Relaxed crystal structures

Fe11O16 (P2/m), relaxed in r2SCAN+U:
{"group": "P2/m", "cell": {"a": 5.892, "b": 6.076, "c": 8.441, "beta": 91.21}, "sites": [["Fe", "1b", 0, 0.5, 0], ["Fe", "1d", 0.5, 0, 0], ["Fe", "1e", 0.5, 0.5, 0], ["Fe", "2m", 0.2488, 0, 0.3713], ["Fe", "2n", 0.2544, 0.5, 0.3723], ["Fe", "4o", 0.2442, 0.2462, 0.7356], ["O", "2m", 0.0287, 0, 0.7304], ["O", "2n", 0.0198, 0.5, 0.7458], ["O", "2m", 0.4919, 0, 0.7578], ["O", "2n", 0.4879, 0.5, 0.7522], ["O", "4o", 0.2587, 0.2508, 0.5035], ["O", "4o", 0.2703, 0.2594, 0.9732]]}

Fe3O4 (R-3), relaxed in r2SCAN+U:
{"group": "R-3", "cell": {"a": 14.39, "c": 9.771}, "sites": [["Fe", "18f", 0.2151, 0.1899, 0.2508], ["Fe", "18f", 0.2113, 0.1935, 0.5848], ["Fe", "18f", 0.2113, 0.1924, 0.9136], ["O", "18f", 0.0809, 0.2024, 0.2508], ["O", "18f", 0.3375, 0.3385, 0.2445], ["O", "18f", 0.2102, 0.1209, 0.4268], ["O", "18f", 0.2157, 0.1209, 0.0729]]}

Fe3O4 (R-3), relaxed in HSE06:
{"group": "R-3", "cell": {"a": 14.375, "c": 9.75}, "sites": [["Fe", "18f", 0.2126, 0.1913, 0.2513], ["Fe", "18f", 0.2097, 0.1963, 0.5854], ["Fe", "18f", 0.2087, 0.1925, 0.9139], ["O", "18f", 0.0773, 0.2006, 0.251], ["O", "18f", 0.3388, 0.3382, 0.2493], ["O", "18f", 0.2116, 0.1243, 0.4286], ["O", "18f", 0.212, 0.1215, 0.074]]}

Fe2O3 (C2/m), relaxed in r2SCAN+U:
{"group": "C2/m", "cell": {"a": 5.252, "b": 9.089, "c": 9.605, "beta": 100.01}, "sites": [["Fe", "2a", 0, 0, 0], ["Fe", "2d", 0, 0.5, 0.5], ["Fe", "4h", 0, 0.1583, 0.5], ["Fe", "8j", 0.5576, 0.1673, 0.1835], ["O", "4i", 0.3616, 0, 0.1228], ["O", "8j", 0.8763, 0.1609, 0.1215], ["O", "8j", 0.6254, 0.171, 0.3846], ["O", "4i", 0.1469, 0, 0.4029]]}

Fe3O4 (C2/m), relaxed in r2SCAN+U:
{"group": "C2/m", "cell": {"a": 16.782, "b": 6.145, "c": 5.949, "beta": 90.62}, "sites": [["Fe", "4e", 0.25, 0.25, 0], ["Fe", "4f", 0.25, 0.25, 0.5], ["Fe", "8j", 0.9331, 0.2466, 0.2481], ["Fe", "4i", 0.1166, 0, 0.2512], ["Fe", "4i", 0.6131, 0, 0.252], ["O", "8j", 0.1296, 0.2365, 0.0162], ["O", "8j", 0.1298, 0.2368, 0.4915], ["O", "4i", 0.9992, 0, 0.2506], ["O", "4i", 0.4934, 0, 0.25], ["O", "4i", 0.2415, 0, 0.2667], ["O", "4i", 0.7387, 0, 0.2695]]}

Fe3O4 (Ama2), relaxed in r2SCAN+U:
{"group": "Ama2", "cell": {"a": 5.875, "b": 16.83, "c": 6.174}, "sites": [["Fe", "4b", 0.25, 0.0645, 0], ["Fe", "4b", 0.25, 0.0673, 0.4932], ["Fe", "4b", 0.25, 0.3832, 0.7487], ["Fe", "4b", 0.25, 0.387, 0.248], ["Fe", "8c", 0.0175, 0.2485, 0.9975], ["O", "4b", 0.25, 0.0004, 0.2466], ["O", "4b", 0.25, 0.0063, 0.746], ["O", "4b", 0.25, 0.2586, 0.7418], ["O", "4b", 0.25, 0.2616, 0.252], ["O", "8c", 0.0102, 0.3697, 0.5114], ["O", "8c", 0.0134, 0.3702, 0.9841]]}
